Relaxed structures: Pbca HfO2(010) on Ima2 Ca2Al2O5(010)

3 cells of HfO2(010) on 1 of Ca2Al2O5(010), with [001] along [001]; the film is strained by +0.0% and −4.9% in the plane and +1.8% along its normal. The learned potential PET-MAD placed the film on the substrate, for up to three pairs of terminations. DFT then relaxed up to 6 Å on each side of the interface, with the rest of the substrate held and the rest of the film rigid, and the same atoms of each slab alone.

The interface (28 Al, 28 Ca, 48 Hf and 166 O atoms), relaxed in r2SCAN+rVV10:
270
Lattice="5.2142 0 0 0 14.3772 0 0 0 51.84" pbc="T T F"
O 1.18 7.242 6.622
O 1.181 14.325 6.624
O 0.648 10.782 6.969
O 2.862 2.013 7.368
O 2.862 5.177 7.36
Al 2.284 10.78 7.398
Ca 5.212 1.569 7.495
Ca 5.211 5.621 7.484
Ca 5.213 8.822 7.709
Ca 5.213 12.743 7.708
Al 2.467 0.213 7.788
Al 2.467 6.979 7.787
O 2.881 9.244 7.893
O 2.881 12.314 7.896
Al 2.478 3.597 8.021
O 0.705 3.598 8.37
O 3.99 0.144 8.888
O 3.99 7.039 8.89
O 1.393 0.234 9.196
O 1.393 6.954 9.196
O 3.278 3.597 9.614
Al 5.033 3.596 9.948
O 0.16 9.209 10.058
O 0.159 12.358 10.058
Ca 2.641 8.728 10.207
Ca 2.642 12.837 10.206
Al 0.059 7.196 10.383
Al 0.059 14.366 10.383
Ca 2.648 1.59 10.548
Ca 2.646 5.601 10.549
O 0.1 2.046 10.694
O 0.103 5.143 10.698
Al 5.027 10.783 10.754
O 3.263 10.783 11.099
O 3.935 7.336 11.669
O 3.934 14.229 11.668
O 1.328 7.34 11.784
O 1.328 14.226 11.784
O 0.645 10.783 12.339
Al 2.401 10.783 12.67
O 2.733 2.027 12.776
O 2.733 5.162 12.776
Ca 0.016 1.544 12.943
Ca 0.016 5.645 12.943
Al 2.657 0 13.071
Al 2.657 7.189 13.071
Ca 0.016 8.732 13.2
Ca 0.016 12.834 13.2
O 2.733 9.216 13.367
O 2.733 12.35 13.367
Al 2.401 3.594 13.473
O 0.645 3.594 13.804
O 1.347 0.146 14.406
O 3.955 0.146 14.432
O 1.347 7.043 14.406
O 3.955 7.043 14.432
O 3.252 3.594 15.034
Al 5.008 3.594 15.366
O 0.126 9.216 15.471
O 0.126 12.35 15.471
Ca 2.623 8.732 15.639
Ca 2.623 12.834 15.639
Al 0.05 0 15.767
Al 0.05 7.189 15.767
Ca 2.623 1.544 15.895
Ca 2.623 5.645 15.895
O 0.126 2.027 16.062
O 0.126 5.162 16.062
Al 5.008 10.783 16.168
O 3.252 10.783 16.5
O 1.347 7.335 17.128
O 3.955 7.335 17.102
O 1.347 14.231 17.128
O 3.955 14.231 17.102
O 0.645 10.783 17.73
Al 2.401 10.783 18.061
O 2.733 2.027 18.167
O 2.733 5.162 18.167
Ca 0.016 1.544 18.334
Ca 0.016 5.645 18.334
Al 2.657 0 18.462
Al 2.657 7.189 18.462
Ca 0.016 8.732 18.591
Ca 0.016 12.834 18.591
O 2.733 9.216 18.758
O 2.733 12.35 18.758
Al 2.401 3.594 18.864
O 0.645 3.594 19.195
O 1.359 0.124 19.794
O 3.945 0.147 19.822
O 1.369 7.04 19.801
O 3.958 6.978 19.935
O 3.322 3.636 20.327
Al 5.02 3.601 20.811
O 0.023 9.137 20.814
O 0.159 12.332 20.817
Ca 2.593 12.819 20.942
Al 0.043 0.105 21.108
Ca 2.707 8.68 21.067
Al 0.152 7.107 21.224
Ca 2.62 1.687 21.298
O 0.194 1.979 21.361
Al 5.069 10.731 21.43
Ca 2.754 5.557 21.481
O 0.228 5.148 21.554
O 3.426 10.898 22.078
O 1.526 7.317 22.513
O 3.872 14.184 22.46
O 1.227 14.307 22.539
O 4.083 7.313 22.772
O 0.856 10.656 22.84
O 3.433 3.22 22.867
Al 2.418 10.885 23.531
Ca 5.136 12.591 23.63
Ca 5.021 1.735 23.713
Al 2.551 14.099 23.667
Ca 0.276 5.545 23.949
Ca 0.083 8.898 23.969
Al 2.836 7.306 24.161
O 2.217 12.467 24.219
Al 2.786 3.632 24.392
O 2.875 9.574 24.528
O 2.976 5.457 24.554
O 1.095 3.381 24.652
O 2.834 0.955 24.793
O 1.329 7.479 25.049
O 4.423 13.13 25.6
O 3.958 7.71 25.715
O 5.182 10.539 25.666
O 0.147 1.112 25.804
O 3.774 3.305 25.816
O 0.208 5.376 26.169
Hf 3.623 0.448 26.61
Hf 0.523 2.889 26.641
Hf 3.505 9.763 26.578
Hf 3.52 5.174 26.786
Hf 0.539 7.352 26.836
Hf 0.489 12.249 26.832
O 2.16 11.088 27.511
O 2.096 1.585 27.636
O 1.925 8.713 27.65
O 1.982 13.524 27.558
O 1.985 3.969 27.703
O 2.119 6.344 27.762
O 4.612 8.734 28.023
O 4.61 1.584 28.126
O 4.599 11.107 28.109
O 4.659 13.531 28.124
O 4.627 3.953 28.175
O 4.565 6.338 28.305
Hf 0.909 0.403 29.004
Hf 0.891 9.93 29.048
Hf 3.142 12.357 29.036
Hf 3.149 2.744 29.064
Hf 0.895 5.123 29.111
Hf 3.14 7.585 29.128
O 1.317 11.823 29.914
O 1.315 2.264 29.981
O 2.708 4.645 30.017
O 1.311 7.069 29.991
O 2.712 9.481 29.965
O 2.705 14.224 29.96
O 0.098 9.436 30.843
O 3.925 2.25 30.895
O 0.116 4.669 30.913
O 3.901 7.087 30.933
O 3.929 11.837 30.863
O 0.111 14.226 30.856
Hf 3.498 0.361 31.788
Hf 0.539 2.761 31.788
Hf 3.498 5.154 31.788
Hf 0.539 7.554 31.788
Hf 3.498 9.946 31.788
Hf 0.539 12.346 31.788
O 1.966 1.527 32.732
O 2.072 3.924 32.734
O 1.966 6.319 32.732
O 2.072 8.716 32.734
O 1.966 11.112 32.732
O 2.072 13.509 32.734
O 4.679 1.548 33.197
O 4.574 3.942 33.195
O 4.679 6.34 33.197
O 4.574 8.735 33.195
O 4.679 11.133 33.197
O 4.574 13.527 33.195
Hf 0.892 0.316 34.14
Hf 3.148 2.712 34.142
Hf 0.892 5.108 34.14
Hf 3.148 7.504 34.142
Hf 0.892 9.9 34.14
Hf 3.148 12.296 34.142
O 2.705 0.844 35.059
O 1.327 3.239 35.056
O 2.705 5.636 35.059
O 1.327 8.031 35.056
O 2.705 10.429 35.059
O 1.327 12.824 35.056
O 0.098 0.844 35.944
O 3.934 3.239 35.946
O 0.098 5.637 35.944
O 3.934 8.032 35.946
O 0.098 10.429 35.944
O 3.934 12.824 35.946
Hf 3.5 0.314 36.862
Hf 0.54 2.712 36.861
Hf 3.5 5.106 36.862
Hf 0.54 7.504 36.861
Hf 3.5 9.899 36.862
Hf 0.54 12.297 36.861
O 2.073 1.546 37.805
O 1.967 3.941 37.807
O 2.073 6.339 37.805
O 1.967 8.733 37.807
O 2.073 11.131 37.805
O 1.967 13.526 37.807
O 4.574 1.528 38.269
O 4.679 3.924 38.268
O 4.574 6.32 38.269
O 4.679 8.716 38.268
O 4.574 11.113 38.269
O 4.679 13.509 38.268
Hf 0.891 0.363 39.213
Hf 3.147 2.76 39.213
Hf 0.891 5.155 39.213
Hf 3.147 7.552 39.213
Hf 0.891 9.948 39.213
Hf 3.147 12.344 39.213
O 1.325 2.235 40.136
O 2.715 4.631 40.137
O 1.325 7.028 40.136
O 2.715 9.424 40.137
O 1.325 11.82 40.136
O 2.715 14.216 40.137
O 3.941 2.226 41.022
O 0.1 4.622 41.021
O 3.941 7.019 41.022
O 0.1 9.415 41.021
O 3.941 11.811 41.022
O 0.1 14.207 41.021
Hf 3.539 0.352 41.945
Hf 0.503 2.749 41.946
Hf 3.539 5.145 41.945
Hf 0.503 7.541 41.946
Hf 3.539 9.937 41.945
Hf 0.503 12.334 41.946
O 2.021 1.576 42.833
O 2.021 3.972 42.834
O 2.021 6.368 42.833
O 2.021 8.765 42.834
O 2.021 11.161 42.833
O 2.021 13.557 42.834
O 4.737 1.506 43.389
O 4.519 3.902 43.388
O 4.737 6.299 43.389
O 4.519 8.694 43.388
O 4.737 11.091 43.389
O 4.519 13.487 43.388
Hf 1.023 0.257 44.268
Hf 3.017 2.652 44.269
Hf 1.023 5.049 44.268
Hf 3.017 7.445 44.269
Hf 1.023 9.842 44.268
Hf 3.017 12.237 44.269
O 2.661 0.937 45.208
O 1.379 3.333 45.208
O 2.661 5.73 45.208
O 1.379 8.125 45.208
O 2.661 10.522 45.208
O 1.379 12.918 45.208

The strained slab of Pbca HfO2(010) alone (48 Hf and 96 O atoms), relaxed in r2SCAN+rVV10:
144
Lattice="5.2142 0 0 0 14.3772 0 0 0 33.6" pbc="T T F"
O 0.07 0.934 7.122
O 3.96 3.33 7.122
O 0.072 5.725 7.123
O 3.96 8.121 7.123
O 0.071 10.517 7.123
O 3.961 12.914 7.122
Hf 3.625 0.279 8.033
Hf 0.406 2.676 8.033
Hf 3.625 5.072 8.034
Hf 0.407 7.468 8.034
Hf 3.625 9.863 8.034
Hf 0.406 12.259 8.034
O 2.128 1.525 8.923
O 1.904 3.921 8.923
O 2.128 6.318 8.924
O 1.903 8.714 8.923
O 2.128 11.11 8.923
O 1.903 13.506 8.922
O 4.623 1.59 9.475
O 4.622 3.986 9.476
O 4.623 6.382 9.476
O 4.622 8.778 9.476
O 4.623 11.175 9.476
O 4.622 13.571 9.475
Hf 0.922 0.365 10.361
Hf 3.109 2.76 10.362
Hf 0.922 5.157 10.361
Hf 3.109 7.553 10.362
Hf 0.922 9.95 10.362
Hf 3.109 12.345 10.362
O 1.323 2.252 11.278
O 2.708 4.647 11.278
O 1.323 7.044 11.278
O 2.708 9.44 11.278
O 1.323 11.836 11.278
O 2.708 14.232 11.278
O 3.921 2.26 12.178
O 0.11 4.657 12.178
O 3.921 7.053 12.178
O 0.11 9.45 12.178
O 3.921 11.845 12.178
O 0.11 14.242 12.177
Hf 3.494 0.37 13.088
Hf 0.536 2.77 13.088
Hf 3.494 5.163 13.088
Hf 0.536 7.563 13.088
Hf 3.494 9.955 13.088
Hf 0.536 12.355 13.088
O 1.963 1.536 14.032
O 2.068 3.933 14.034
O 1.963 6.328 14.032
O 2.068 8.725 14.034
O 1.963 11.12 14.032
O 2.068 13.518 14.034
O 4.675 1.557 14.497
O 4.57 3.951 14.495
O 4.675 6.349 14.497
O 4.57 8.743 14.495
O 4.675 11.142 14.497
O 4.57 13.536 14.495
Hf 0.888 0.324 15.44
Hf 3.144 2.721 15.442
Hf 0.888 5.117 15.44
Hf 3.144 7.513 15.442
Hf 0.888 9.909 15.44
Hf 3.144 12.305 15.442
O 2.702 0.853 16.359
O 1.324 3.248 16.356
O 2.702 5.645 16.359
O 1.324 8.04 16.356
O 2.702 10.438 16.359
O 1.324 12.832 16.356
O 0.094 0.853 17.244
O 3.931 3.248 17.246
O 0.094 5.646 17.244
O 3.931 8.04 17.246
O 0.094 10.438 17.244
O 3.931 12.833 17.246
Hf 3.496 0.323 18.162
Hf 0.537 2.721 18.161
Hf 3.496 5.115 18.162
Hf 0.537 7.513 18.161
Hf 3.496 9.907 18.162
Hf 0.537 12.306 18.161
O 2.069 1.555 19.105
O 1.963 3.95 19.107
O 2.069 6.348 19.105
O 1.963 8.742 19.107
O 2.069 11.14 19.105
O 1.963 13.535 19.107
O 4.571 1.537 19.569
O 4.676 3.933 19.568
O 4.571 6.329 19.569
O 4.676 8.725 19.568
O 4.571 11.122 19.569
O 4.676 13.518 19.568
Hf 0.888 0.372 20.513
Hf 3.144 2.768 20.513
Hf 0.888 5.164 20.513
Hf 3.144 7.561 20.513
Hf 0.888 9.957 20.513
Hf 3.144 12.353 20.513
O 1.321 2.244 21.435
O 2.711 4.64 21.437
O 1.321 7.036 21.435
O 2.711 9.433 21.437
O 1.321 11.829 21.435
O 2.711 14.225 21.437
O 3.938 2.235 22.322
O 0.096 4.631 22.322
O 3.938 7.028 22.322
O 0.096 9.424 22.322
O 3.938 11.82 22.322
O 0.096 14.216 22.322
Hf 3.536 0.361 23.245
Hf 0.499 2.758 23.245
Hf 3.536 5.154 23.245
Hf 0.499 7.55 23.245
Hf 3.536 9.946 23.245
Hf 0.499 12.343 23.245
O 2.018 1.585 24.133
O 2.017 3.981 24.134
O 2.018 6.377 24.133
O 2.017 8.774 24.134
O 2.018 11.17 24.133
O 2.017 13.566 24.134
O 4.733 1.515 24.689
O 4.516 3.911 24.688
O 4.733 6.308 24.689
O 4.516 8.703 24.688
O 4.733 11.1 24.689
O 4.516 13.496 24.688
Hf 1.02 0.266 25.568
Hf 3.014 2.661 25.569
Hf 1.02 5.058 25.568
Hf 3.014 7.454 25.569
Hf 1.02 9.851 25.568
Hf 3.014 12.246 25.569
O 2.657 0.946 26.508
O 1.376 3.342 26.509
O 2.657 5.739 26.508
O 1.376 8.134 26.509
O 2.657 10.531 26.508
O 1.376 12.927 26.509
